Relaxed point defects in Nb4N5 (I4/m)

Each is one defect in a periodic cell, named by the atoms that it adds and removes. Nearby atoms may have rearranged, and its site needn't be the most stable one. Unless it was free, the lattice is the bulk crystal's, which may come from another functional.

One interstitial Si atom (N40Nb32Si), relaxed in r2SCAN with the lattice free:
73
Lattice="-6.8649 6.8649 0 6.8649 6.8649 0 0 -6.8648 -8.6271" pbc="T T T"
N 3.437 3.425 -6.715
Nb 1.492 -2.697 -6.495
N -0.621 -2.099 -6.506
N 2.147 -0.644 -6.468
N -2.137 0.63 -6.468
N 4.778 0.619 -6.506
Nb -4.17 1.48 -6.495
N -6.223 2.135 -6.468
N 0.631 2.085 -6.506
Nb -1.482 2.683 -6.495
N -3.427 3.425 -6.513
N -0.632 4.715 -6.468
Nb -2.685 5.371 -6.495
N 2.097 6.232 -6.506
Nb -2.674 -1.43 -6.407
Nb 2.684 1.416 -6.407
Nb 5.447 2.672 -6.407
Nb 1.428 4.179 -6.407
Nb -0.709 -1.955 -4.384
N -4.063 1.339 -4.359
Nb 0.719 1.941 -4.384
N -1.341 2.789 -4.359
N -5.514 4.061 -4.359
N -2.792 5.512 -4.359
Nb 1.953 6.144 -4.384
Nb -1.943 7.571 -4.384
Nb 1.953 -0.721 -4.272
N 0.005 -0.007 -4.328
Nb -1.943 0.707 -4.272
N 2.802 1.339 -4.297
N 5.524 2.789 -4.297
N 1.351 4.061 -4.297
Nb -0.709 4.91 -4.272
N 4.073 5.512 -4.297
N 0.005 6.858 -4.328
Nb 0.719 8.805 -4.272
N -2.087 0.619 -2.15
Nb 2.695 1.48 -2.161
N 0.642 2.135 -2.188
Nb -1.418 2.672 -2.249
Nb -5.437 4.179 -2.249
Nb 1.492 4.168 -2.161
N 6.233 4.715 -2.188
N -0.621 4.766 -2.15
Nb -2.674 5.435 -2.249
Nb 4.18 5.371 -2.161
N -4.768 6.232 -2.15
N 2.147 6.221 -2.188
N -2.137 7.495 -2.188
Nb 2.684 8.281 -2.249
N 0.631 8.95 -2.15
Nb -1.482 9.548 -2.161
N 3.437 3.425 -2.143
N -3.427 3.425 -1.941
N 0.005 -0.007 -0.014
Nb 0.749 1.984 -0.014
N -1.58 2.85 -0.014
Si -3.427 3.425 -0.014
N 1.322 4.094 -0.014
Nb -0.688 4.945 -0.014
N -2.852 5.273 -0.014
N 4.106 5.541 -0.014
Nb 1.996 6.113 -0.014
Nb -4.947 6.165 -0.014
N 0.005 6.858 -0.014
Nb -1.986 7.602 -0.014
Nb 4.957 7.551 -0.014
N -4.096 8.174 -0.014
N 2.862 8.443 -0.014
Nb 0.698 8.771 -0.014
N -1.312 9.622 -0.014
N 1.59 10.865 -0.014
Nb -0.739 11.731 -0.014
